Relaxed surfaces of Ti9N8Ge2 (P63/mmc)

Miller indices refer to the conventional cell with roughly a = 3.0 Å, c = 51.8 Å. A slab's termination, or an adsorbate's site, needn't be the most stable one. Unless it was free, the lattice is the bulk crystal's, which may come from another functional.

A (0001) slab (4 Ge, 16 N and 18 Ti atoms), relaxed in r2SCAN:
38
Lattice="3.0009 0 0 -1.5005 2.5989 0 0 0 63.9976" pbc="T T F"
Ge 0 0 7.111
Ti 1.5 0.866 9.374
N 0 1.733 10.498
Ti 0 0 11.72
N 1.5 0.866 12.957
Ti 0 1.733 14.199
N 0 0 15.398
Ti 1.5 0.866 16.613
N 0 1.733 17.843
Ti 0 0 19.062
N 1.5 0.866 20.281
Ti 0 1.733 21.504
N 0 0 22.72
Ti 1.5 0.866 23.931
N 0 1.733 25.165
Ti 0 0 26.398
N 1.5 0.866 27.607
Ti 0 1.733 28.77
Ge 0 0 30.784
Ge 0 0 33.214
Ti 0 1.733 35.228
N 1.5 0.866 36.391
Ti 0 0 37.6
N 0 1.733 38.833
Ti 1.5 0.866 40.067
N 0 0 41.278
Ti 0 1.733 42.494
N 1.5 0.866 43.716
Ti 0 0 44.936
N 0 1.733 46.154
Ti 1.5 0.866 47.385
N 0 0 48.6
Ti 0 1.733 49.798
N 1.5 0.866 51.041
Ti 0 0 52.277
N 0 1.733 53.5
Ti 1.5 0.866 54.624
Ge 0 0 56.887

A (10-17) slab (20 Ge, 80 N and 90 Ti atoms), relaxed in r2SCAN with the first 114 atoms held:
190
Lattice="3.0009 0 0 1.5005 54.834 0 0 0 30.4453" pbc="T T F"
Ti 1.5 18.935 11.642
Ti 3.001 26.692 11.616
Ti 3.001 11.22 11.684
Ge 1.5 9.035 11.834
Ti 3.001 1.744 12.025
Ti 1.5 4.269 11.995
N 1.5 25.262 12.031
Ti 3.001 48.798 12.044
Ti 1.5 51.389 12.036
Ti 3.001 53.966 12.024
N 3.001 17.501 12.056
Ti 3.001 38.493 12.093
Ti 1.5 41.019 12.063
Ti 3.001 43.631 12.063
Ti 1.5 46.208 12.051
Ge 3.001 33.728 12.253
Ti 3.001 23.828 12.445
Ti 1.5 31.543 12.403
Ti 1.5 16.071 12.472
N 3.001 30.158 12.835
N 3.001 14.62 12.88
N 1.5 22.39 12.858
Ge 3.001 36.021 13.06
N 1.5 2.598 13.243
N 0 0.007 13.251
Ti 1.5 13.171 13.289
Ti 3.001 20.95 13.269
Ti 1.5 28.729 13.25
N 1.5 39.303 13.296
N 3.001 41.893 13.288
N 1.5 44.487 13.282
N 3.001 47.071 13.273
N 1.5 49.663 13.266
N 3.001 52.248 13.257
Ge 3.001 5.88 13.479
N 3.001 11.742 13.704
N 1.5 19.511 13.681
N 3.001 27.281 13.659
Ti 1.5 10.358 14.136
Ti 3.001 18.072 14.094
Ti 1.5 25.83 14.067
Ge 3.001 8.173 14.286
Ti 3.001 3.407 14.446
Ti 1.5 0.881 14.476
N 1.5 16.639 14.508
N 3.001 24.399 14.483
Ti 1.5 37.631 14.544
Ti 3.001 40.157 14.514
Ti 1.5 42.769 14.515
Ti 3.001 45.346 14.503
Ti 1.5 47.936 14.495
Ti 3.001 50.527 14.488
Ti 1.5 53.103 14.476
Ge 1.5 32.866 14.705
Ti 3.001 15.208 14.923
Ti 1.5 22.966 14.897
Ti 3.001 30.681 14.855
N 1.5 13.758 15.332
N 3.001 21.528 15.309
N 1.5 29.296 15.286
Ge 1.5 35.159 15.511
N 3.001 1.735 15.695
Ti 3.001 12.309 15.74
Ti 1.5 20.088 15.721
Ti 3.001 27.867 15.702
N 3.001 38.441 15.747
N 1.5 41.031 15.74
N 3.001 43.625 15.734
N 1.5 46.209 15.725
N 3.001 48.801 15.718
N 1.5 51.385 15.708
N 3.001 53.979 15.702
Ge 1.5 5.018 15.931
N 3.001 18.648 16.133
N 1.5 26.418 16.111
N 1.5 10.88 16.156
Ti 1.5 17.21 16.546
Ti 3.001 24.968 16.519
Ti 3.001 9.496 16.587
Ge 1.5 7.31 16.737
Ti 3.001 0.019 16.928
Ti 1.5 2.545 16.898
N 1.5 23.537 16.934
Ti 3.001 47.074 16.947
Ti 1.5 49.664 16.94
Ti 3.001 52.241 16.928
N 3.001 15.777 16.96
Ti 3.001 36.769 16.996
Ti 1.5 39.295 16.966
Ti 3.001 41.907 16.966
Ti 1.5 44.483 16.954
Ge 3.001 32.003 17.157
Ti 3.001 22.104 17.348
Ti 1.5 29.818 17.307
Ti 1.5 14.346 17.375
N 3.001 28.434 17.738
N 3.001 12.896 17.783
N 1.5 20.666 17.761
Ge 3.001 34.296 17.963
N 1.5 0.873 18.147
Ti 1.5 11.447 18.192
Ti 3.001 19.226 18.173
Ti 1.5 27.005 18.154
N 1.5 37.579 18.199
N 3.001 40.169 18.192
N 1.5 42.762 18.186
N 3.001 45.347 18.176
N 1.5 47.939 18.17
N 3.001 50.523 18.16
N 1.5 53.117 18.154
Ge 3.001 4.155 18.383
N 3.001 10.018 18.608
N 1.5 17.786 18.585
N 3.001 25.556 18.563
Ge 3.001 35.326 7.288
Ti 1.5 33.149 7.628
N 3.001 31.812 7.882
Ge 3.001 37.707 8.052
N 3.001 1.717 8.537
Ti 1.5 30.427 8.475
N 1.5 4.407 8.608
N 3.001 53.876 8.571
N 3.001 28.952 8.743
Ti 1.5 2.561 9.341
Ti 1.5 27.551 9.293
Ti 1.5 54.827 9.319
Ti 3.001 5.054 9.508
N 3.001 26.096 9.527
Ti 1.5 39.301 9.576
Ti 3.001 52.355 9.634
Ti 3.001 41.877 9.739
Ti 1.5 44.477 9.73
Ti 3.001 47.08 9.718
Ti 1.5 49.685 9.734
Ge 1.5 34.599 9.756
Ti 3.001 32.387 10.003
Ti 1.5 24.709 10.113
N 3.001 23.224 10.369
N 1.5 30.995 10.393
Ge 1.5 36.913 10.52
N 1.5 0.876 10.82
N 3.001 3.483 10.802
Ti 3.001 29.576 10.828
N 3.001 40.136 10.793
N 1.5 42.74 10.834
N 3.001 45.339 10.813
N 1.5 47.933 10.806
N 3.001 50.509 10.802
N 1.5 53.111 10.825
Ge 1.5 6.803 10.898
Ti 1.5 21.827 10.931
N 3.001 20.344 11.141
N 1.5 28.132 11.203
N 1.5 12.303 11.411
Ti 1.5 24.081 18.848
Ti 1.5 8.651 19.042
Ti 3.001 16.347 18.982
Ti 1.5 51.359 19.229
Ti 3.001 53.978 19.243
Ge 3.001 6.431 19.307
Ti 3.001 1.715 19.364
N 1.5 14.934 19.399
N 3.001 22.702 19.427
Ti 3.001 48.679 19.351
Ti 1.5 35.99 19.463
Ti 1.5 21.213 19.68
Ti 3.001 38.489 19.67
Ti 1.5 41.057 19.668
Ti 3.001 43.631 19.659
Ti 1.5 46.202 19.672
Ti 3.001 13.526 19.786
N 1.5 12.065 20.218
N 3.001 19.829 20.257
N 3.001 36.601 20.373
N 3.001 41.91 20.444
N 1.5 44.514 20.45
N 3.001 47.183 20.416
Ti 1.5 18.366 20.496
N 1.5 39.301 20.463
Ti 3.001 10.578 20.628
Ge 1.5 3.274 20.88
N 1.5 9.143 21.081
N 3.001 16.975 21.061
Ti 1.5 15.488 21.321
Ti 3.001 7.768 21.56
Ge 1.5 5.587 21.731
N 3.001 14.13 21.886
Ti 1.5 12.689 22.11
N 3.001 11.27 22.701
Ti 1.5 9.955 22.924

A (10-17) slab (20 Ge, 80 N and 90 Ti atoms), relaxed in r2SCAN with the first 98 atoms held:
190
Lattice="3.0009 0 0 1.5005 54.834 0 0 0 29.6389" pbc="T T F"
Ti 3.001 23.828 11.639
Ti 1.5 31.543 11.597
Ti 1.5 16.071 11.665
N 3.001 30.158 12.028
N 3.001 14.62 12.073
N 1.5 22.39 12.051
Ge 3.001 36.021 12.253
N 0 0.007 12.444
N 1.5 2.598 12.437
Ti 1.5 28.729 12.444
Ti 1.5 13.171 12.482
Ti 3.001 20.95 12.463
N 1.5 39.303 12.489
N 3.001 41.893 12.482
N 1.5 44.487 12.476
N 3.001 47.071 12.466
N 1.5 49.663 12.46
N 3.001 52.248 12.45
Ge 3.001 5.88 12.673
N 3.001 11.742 12.898
N 1.5 19.511 12.875
N 3.001 27.281 12.853
Ti 1.5 10.358 13.329
Ti 3.001 18.072 13.288
Ti 1.5 25.83 13.261
Ge 3.001 8.173 13.479
Ti 3.001 3.407 13.64
Ti 1.5 0.881 13.67
N 1.5 16.639 13.702
N 3.001 24.399 13.676
Ti 1.5 37.631 13.738
Ti 3.001 40.157 13.708
Ti 1.5 42.769 13.708
Ti 3.001 45.346 13.696
Ti 1.5 47.936 13.689
Ti 3.001 50.527 13.682
Ti 1.5 53.103 13.67
Ge 1.5 32.866 13.899
Ti 3.001 30.681 14.048
Ti 3.001 15.208 14.117
Ti 1.5 22.966 14.09
N 1.5 13.758 14.525
N 3.001 21.528 14.503
N 1.5 29.296 14.48
Ge 1.5 35.159 14.705
N 3.001 1.735 14.889
Ti 3.001 12.309 14.934
Ti 1.5 20.088 14.915
Ti 3.001 27.867 14.896
N 3.001 38.441 14.941
N 1.5 41.031 14.934
N 3.001 43.625 14.928
N 1.5 46.209 14.918
N 3.001 48.801 14.911
N 1.5 51.385 14.902
N 3.001 53.979 14.896
Ge 1.5 5.018 15.124
N 1.5 10.88 15.35
N 3.001 18.648 15.327
N 1.5 26.418 15.304
Ti 1.5 17.21 15.739
Ti 3.001 24.968 15.713
Ti 3.001 9.496 15.781
Ge 1.5 7.31 15.931
Ti 3.001 0.019 16.122
Ti 1.5 2.545 16.092
N 1.5 23.537 16.128
Ti 1.5 44.483 16.148
Ti 3.001 47.074 16.141
Ti 1.5 49.664 16.133
Ti 3.001 52.241 16.121
N 3.001 15.777 16.153
Ti 3.001 36.769 16.19
Ti 1.5 39.295 16.16
Ti 3.001 41.907 16.16
Ge 3.001 32.003 16.35
Ti 3.001 22.104 16.542
Ti 1.5 29.818 16.5
Ti 1.5 14.346 16.569
N 3.001 28.434 16.932
N 3.001 12.896 16.977
N 1.5 20.666 16.954
Ge 3.001 34.296 17.157
N 1.5 0.873 17.34
Ti 1.5 27.005 17.347
N 1.5 53.117 17.348
Ti 1.5 11.447 17.386
Ti 3.001 19.226 17.366
N 1.5 37.579 17.393
N 3.001 40.169 17.385
N 1.5 42.762 17.379
N 3.001 45.347 17.37
N 1.5 47.939 17.363
N 3.001 50.523 17.354
Ge 3.001 4.155 17.576
N 3.001 10.018 17.801
N 1.5 17.786 17.778
N 3.001 25.556 17.756
Ge 3.001 37.696 7.253
N 3.001 1.692 7.734
Ti 1.5 30.222 7.713
N 1.5 4.387 7.815
N 3.001 48.756 7.795
N 3.001 53.832 7.782
N 3.001 28.908 7.936
Ti 1.5 2.539 8.538
Ti 1.5 27.49 8.524
Ti 1.5 54.792 8.501
Ti 3.001 5.028 8.722
N 3.001 26.05 8.747
Ti 1.5 49.568 8.671
Ge 1.5 34.572 8.822
Ti 1.5 39.372 8.829
Ti 3.001 47.161 8.826
Ti 3.001 41.898 8.902
Ti 1.5 44.515 8.929
Ti 3.001 52.32 8.887
Ti 3.001 32.403 9.072
Ti 1.5 24.692 9.31
N 3.001 23.202 9.57
N 1.5 31.032 9.558
Ge 1.5 36.904 9.594
N 1.5 0.867 10.013
N 3.001 3.476 10.011
Ti 3.001 29.599 10.014
N 3.001 40.15 9.997
N 1.5 42.748 10.006
N 3.001 45.333 10.002
N 1.5 47.945 10.017
N 3.001 50.516 10.017
N 1.5 53.091 10.035
Ge 1.5 6.807 10.069
Ti 1.5 21.809 10.136
N 3.001 20.35 10.381
N 1.5 28.111 10.419
N 1.5 12.406 10.613
Ge 1.5 9.096 10.84
Ti 3.001 26.652 10.848
Ti 3.001 11.327 10.888
Ti 1.5 18.958 10.95
Ti 3.001 1.757 11.188
N 3.001 17.464 11.167
N 1.5 25.243 11.234
Ti 1.5 41.022 11.239
Ti 3.001 43.607 11.229
Ti 1.5 46.184 11.243
Ti 3.001 48.834 11.228
Ti 3.001 53.981 11.225
Ti 1.5 4.266 11.254
Ge 3.001 33.751 11.305
Ti 3.001 38.476 11.296
Ti 1.5 51.358 11.27
Ti 1.5 24.101 18.052
Ti 1.5 8.651 18.237
Ti 3.001 16.35 18.175
Ti 1.5 51.354 18.429
Ti 3.001 53.983 18.44
Ge 3.001 6.432 18.501
Ti 3.001 43.539 18.525
Ti 3.001 1.718 18.561
N 1.5 14.935 18.594
N 3.001 22.704 18.615
Ti 3.001 48.714 18.556
Ti 1.5 35.993 18.661
Ti 1.5 46.303 18.704
Ge 1.5 31.33 18.791
Ti 3.001 38.492 18.846
Ti 1.5 21.22 18.874
Ti 3.001 28.899 18.905
Ti 1.5 41.064 18.884
Ti 3.001 13.525 18.982
N 1.5 27.83 19.207
N 1.5 12.066 19.41
N 3.001 19.833 19.446
N 3.001 36.623 19.565
N 3.001 42.024 19.617
N 3.001 47.115 19.583
Ti 1.5 18.368 19.69
N 1.5 39.331 19.658
Ti 3.001 10.581 19.821
Ge 1.5 3.275 20.077
N 1.5 9.145 20.275
N 3.001 16.977 20.254
Ti 1.5 15.49 20.514
Ti 3.001 7.769 20.755
Ge 1.5 5.589 20.925
N 3.001 14.132 21.08
Ti 1.5 12.691 21.304
N 3.001 11.272 21.894
Ti 1.5 9.956 22.118

A (10-16) slab (20 Ge, 80 N and 90 Ti atoms), relaxed in r2SCAN with the first 110 atoms held:
190
Lattice="3.0009 0 0 0 54.0274 0 0 0 30.3738" pbc="T T F"
N 1.5 19.012 11.643
N 0 46.026 11.643
Ti 1.5 25.351 11.744
Ge 0 10.545 11.805
N 1.5 31.692 11.846
Ge 1.5 37.559 11.805
N 1.5 43.435 11.767
N 0 40.848 11.892
Ti 0 17.602 12.123
Ti 0 5.792 12.182
N 0 23.933 12.222
Ti 1.5 3.27 12.327
Ti 0 30.284 12.327
Ti 0 0.66 12.445
N 1.5 16.172 12.597
Ti 1.5 52.114 12.574
Ti 1.5 22.513 12.699
Ti 0 49.527 12.699
N 1.5 28.855 12.801
Ti 1.5 46.939 12.823
Ti 0 44.366 12.952
Ti 0 14.743 13.071
Ti 1.5 41.757 13.071
N 0 21.094 13.176
Ti 0 39.235 13.215
Ti 0 27.424 13.274
N 0 4.178 13.505
N 1.5 1.591 13.63
Ge 1.5 7.468 13.592
N 1.5 13.334 13.551
Ge 0 34.481 13.592
Ti 1.5 19.676 13.653
N 1.5 26.014 13.754
Ti 1.5 32.305 13.841
N 0 53.028 13.754
N 1.5 50.446 13.881
Ti 0 11.971 14.045
N 0 47.857 14.005
N 0 18.262 14.132
N 1.5 45.276 14.132
Ti 0 24.601 14.233
Ge 1.5 9.795 14.294
N 0 30.942 14.335
Ge 0 36.809 14.294
N 0 42.685 14.255
N 1.5 40.098 14.38
Ti 1.5 16.852 14.611
Ti 1.5 5.042 14.67
N 1.5 23.183 14.71
Ti 0 2.52 14.815
Ti 1.5 29.533 14.815
Ti 1.5 53.938 14.933
N 0 15.422 15.085
Ti 0 51.364 15.062
Ti 0 21.763 15.187
Ti 1.5 48.777 15.187
N 0 28.105 15.289
Ti 0 46.189 15.312
Ti 1.5 43.616 15.441
Ti 1.5 13.993 15.559
Ti 0 41.006 15.559
N 1.5 20.344 15.664
Ti 1.5 38.485 15.704
Ti 1.5 26.674 15.762
N 1.5 3.428 15.993
N 0 12.584 16.039
N 0 0.841 16.118
Ge 0 6.718 16.08
Ti 0 18.926 16.141
Ge 1.5 33.731 16.08
N 0 25.264 16.242
N 1.5 52.278 16.242
Ti 0 31.555 16.329
N 0 49.696 16.369
Ti 1.5 11.221 16.533
N 1.5 47.107 16.493
N 1.5 17.512 16.62
N 0 44.526 16.62
Ti 1.5 23.851 16.721
N 1.5 41.935 16.744
Ge 0 9.045 16.782
N 1.5 30.192 16.823
Ge 1.5 36.058 16.782
N 0 39.348 16.869
Ti 0 16.102 17.1
Ti 0 4.292 17.159
N 0 22.433 17.198
Ti 1.5 1.77 17.303
Ti 0 28.783 17.303
Ti 0 53.188 17.421
N 1.5 14.672 17.573
Ti 1.5 50.614 17.55
Ti 1.5 21.013 17.675
Ti 0 48.027 17.675
N 1.5 27.354 17.777
Ti 1.5 45.439 17.8
Ti 0 42.866 17.929
Ti 0 13.243 18.047
Ti 1.5 40.256 18.047
N 0 19.593 18.152
Ti 0 37.735 18.192
Ti 0 25.924 18.251
N 0 2.678 18.482
N 1.5 11.834 18.527
N 1.5 0.091 18.607
Ge 1.5 5.968 18.569
Ti 1.5 18.175 18.629
Ge 0 32.981 18.569
N 1.5 24.514 18.73
N 0 51.527 18.73
Ti 0 31.562 7.531
N 1.5 30.257 7.813
Ti 0 28.868 8.467
Ge 0 35.977 8.524
N 1.5 3.063 8.847
N 0 5.758 8.791
N 1.5 27.438 8.754
Ti 1.5 33.806 8.794
N 0 0.383 9.01
N 0 32.455 9.336
Ge 0 38.325 9.269
N 0 49.33 9.261
Ti 0 26.107 9.379
Ti 0 3.945 9.611
Ti 1.5 1.37 9.699
Ti 1.5 6.448 9.658
N 1.5 24.633 9.704
Ti 1.5 31.041 9.854
Ti 1.5 50.183 10.101
Ti 0 52.941 10.162
Ti 0 23.271 10.336
N 0 29.575 10.331
Ti 0 47.782 10.361
N 1.5 21.821 10.642
Ti 1.5 45.148 10.607
Ti 1.5 39.949 10.711
Ti 0 42.52 10.715
Ti 1.5 28.136 10.825
N 1.5 4.943 11.026
Ge 0 8.272 10.956
Ge 1.5 35.244 10.984
N 0 2.339 11.165
N 0 13.862 11.236
Ti 0 20.474 11.287
N 0 26.747 11.275
N 1.5 53.761 11.286
Ti 0 33.038 11.35
N 0 51.189 11.396
N 1.5 48.619 11.517
Ti 1.5 12.809 11.583
Ti 1.5 30.717 18.791
N 1.5 48.935 18.857
Ti 0 10.488 19.023
N 0 46.365 18.978
N 0 16.779 19.099
Ti 0 23.052 19.087
N 0 29.664 19.138
N 1.5 43.793 19.088
N 0 41.187 19.209
N 1.5 38.583 19.348
Ge 1.5 8.282 19.39
Ge 0 35.254 19.418
Ti 1.5 15.391 19.548
Ti 0 1.006 19.659
Ti 1.5 3.577 19.662
N 1.5 21.705 19.731
Ti 1.5 52.405 19.767
N 0 13.951 20.043
Ti 0 20.256 20.038
Ti 0 49.771 20.013
Ti 0 44.613 20.212
Ti 1.5 47.37 20.273
Ti 1.5 12.485 20.52
N 1.5 18.893 20.67
Ti 1.5 37.078 20.716
Ti 1.5 42.156 20.675
Ti 0 39.582 20.763
N 0 11.071 21.038
Ti 0 17.419 20.995
Ge 0 5.201 21.105
N 0 48.224 21.113
N 0 43.143 21.364
N 1.5 40.463 21.527
Ti 1.5 9.72 21.579
N 1.5 16.088 21.62
N 0 37.768 21.583
Ge 0 7.55 21.849
Ti 0 14.658 21.907
N 1.5 13.269 22.561
Ti 0 11.964 22.843

A (10-15) slab (20 Ge, 80 N and 90 Ti atoms), relaxed in r2SCAN with the first 93 atoms held:
190
Lattice="3.0009 0 0 1.5005 53.3354 0 0 0 29.2479" pbc="T T F"
Ti 3.001 33.653 11.64
N 1.5 44.041 11.57
Ti 1.5 1.978 11.722
Ti 1.5 16.074 11.69
N 3.001 27.365 11.847
N 3.001 41.463 11.816
Ge 1.5 38.173 11.882
Ti 3.001 21.028 12.042
Ti 1.5 52.748 11.971
N 3.001 14.689 12.236
N 1.5 32.314 12.197
Ti 3.001 50.169 12.216
Ti 1.5 25.975 12.391
Ti 1.5 47.591 12.462
N 1.5 5.541 12.617
Ge 3.001 8.831 12.55
N 1.5 19.639 12.586
Ti 3.001 30.93 12.743
Ti 3.001 45.026 12.711
Ti 1.5 13.35 12.793
N 3.001 2.962 12.863
N 3.001 24.581 12.934
Ti 1.5 42.425 12.951
N 1.5 0.38 13.107
Ge 3.001 11.188 13.143
Ti 3.001 18.253 13.131
Ti 3.001 39.913 13.213
N 1.5 29.525 13.283
N 1.5 51.143 13.354
Ti 1.5 23.185 13.477
N 3.001 48.563 13.599
Ti 3.001 6.458 13.741
N 1.5 16.846 13.671
Ti 3.001 28.118 13.823
Ge 3.001 35.182 13.811
N 1.5 45.99 13.846
Ti 1.5 3.945 14.003
N 3.001 21.789 14.019
N 3.001 43.408 14.091
Ti 3.001 1.344 14.243
Ti 3.001 15.441 14.211
Ti 1.5 33.02 14.161
N 1.5 40.829 14.336
N 1.5 26.731 14.368
Ge 3.001 37.539 14.403
Ti 3.001 52.115 14.492
Ti 1.5 20.395 14.562
N 3.001 31.681 14.718
Ti 1.5 49.536 14.737
N 1.5 14.056 14.756
Ti 3.001 25.342 14.912
Ti 3.001 46.957 14.982
N 3.001 4.908 15.138
Ge 1.5 8.198 15.071
N 3.001 19.006 15.106
Ti 1.5 44.393 15.231
Ti 3.001 12.717 15.313
Ti 1.5 30.297 15.263
N 1.5 2.329 15.383
N 1.5 23.948 15.455
Ti 3.001 41.792 15.471
N 1.5 53.082 15.628
Ge 1.5 10.555 15.663
Ti 1.5 17.62 15.651
Ti 1.5 39.279 15.733
N 3.001 28.891 15.803
N 3.001 50.51 15.875
Ti 3.001 22.552 15.997
N 1.5 47.929 16.12
N 3.001 16.213 16.191
Ti 1.5 5.825 16.261
Ti 1.5 27.484 16.343
Ge 1.5 34.549 16.331
N 3.001 45.357 16.367
Ti 3.001 3.312 16.523
N 1.5 21.156 16.54
N 1.5 42.775 16.611
Ti 1.5 14.807 16.731
Ti 3.001 32.387 16.681
Ti 1.5 0.711 16.763
N 3.001 26.098 16.888
Ge 1.5 36.906 16.924
N 3.001 40.196 16.857
Ti 1.5 51.482 17.012
Ti 3.001 19.762 17.083
N 1.5 31.048 17.238
N 3.001 13.423 17.277
Ti 3.001 48.903 17.258
Ti 1.5 24.709 17.432
Ti 1.5 46.324 17.503
Ge 3.001 7.565 17.592
N 1.5 18.373 17.627
N 1.5 4.275 17.658
Ti 1.5 27.035 7.573
N 1.5 6.904 7.853
N 3.001 25.737 7.873
Ti 3.001 32.096 7.869
N 3.001 4.215 8.014
N 1.5 30.798 8.202
N 1.5 1.541 8.299
Ti 1.5 24.4 8.593
Ti 1.5 5.131 8.739
Ti 3.001 7.626 8.697
Ge 3.001 36.47 8.673
Ti 3.001 29.441 8.794
N 3.001 49.813 8.791
Ti 3.001 2.559 8.935
N 3.001 22.975 8.967
Ti 1.5 34.33 9.065
N 1.5 27.971 9.303
Ge 3.001 38.841 9.308
Ti 1.5 0.127 9.524
Ti 1.5 21.675 9.643
Ti 1.5 50.704 9.591
N 3.001 33 9.662
Ge 1.5 9.521 9.873
N 1.5 15.156 9.903
Ti 3.001 26.591 9.909
N 3.001 20.228 10.033
Ti 3.001 48.318 9.961
N 3.001 6.194 10.121
Ti 1.5 31.589 10.231
Ti 3.001 14.101 10.27
Ti 1.5 45.692 10.325
N 1.5 3.598 10.358
Ge 1.5 11.874 10.427
N 1.5 25.176 10.434
N 3.001 0.999 10.606
Ti 3.001 43.079 10.561
Ti 1.5 18.904 10.731
N 3.001 30.147 10.744
Ti 1.5 40.514 10.681
N 3.001 51.769 10.837
Ti 3.001 23.793 10.991
N 1.5 49.206 11.078
N 3.001 17.522 11.195
Ge 1.5 35.835 11.181
Ti 1.5 7.095 11.286
Ti 1.5 28.725 11.256
N 3.001 46.612 11.309
Ti 3.001 4.585 11.45
N 1.5 22.408 11.502
Ti 3.001 43.741 17.745
Ti 1.5 12.099 17.837
N 3.001 1.702 17.911
N 3.001 23.265 17.945
Ti 3.001 29.615 17.886
Ti 1.5 41.147 18.024
Ti 3.001 17.011 18.135
Ti 3.001 38.642 18.188
N 3.001 52.462 18.166
Ge 3.001 9.915 18.302
N 1.5 28.265 18.258
Ti 1.5 21.888 18.397
N 1.5 49.866 18.396
N 3.001 47.301 18.636
N 1.5 15.6 18.696
Ti 3.001 5.229 18.796
Ti 3.001 26.745 18.778
Ti 1.5 2.664 18.915
N 1.5 44.732 18.863
Ge 3.001 33.875 19.043
Ti 3.001 0.046 19.15
N 3.001 20.562 19.09
N 3.001 42.137 19.115
Ti 3.001 14.162 19.239
N 1.5 25.669 19.196
Ti 1.5 31.662 19.196
N 1.5 39.541 19.354
Ti 1.5 19.107 19.485
Ti 3.001 50.754 19.513
N 3.001 30.602 19.583
Ge 3.001 36.221 19.599
N 1.5 12.774 19.821
Ti 3.001 45.605 19.944
Ti 1.5 48.367 19.882
Ge 1.5 6.916 20.162
N 3.001 17.806 20.168
Ti 3.001 11.448 20.427
Ti 1.5 16.392 20.527
Ti 1.5 43.175 20.537
Ti 3.001 40.604 20.736
N 3.001 49.258 20.682
Ge 1.5 9.295 20.798
Ti 1.5 38.111 20.779
N 3.001 15.035 21.243
N 3.001 44.194 21.171
N 1.5 41.521 21.46
Ti 1.5 13.746 21.585
N 3.001 38.833 21.623
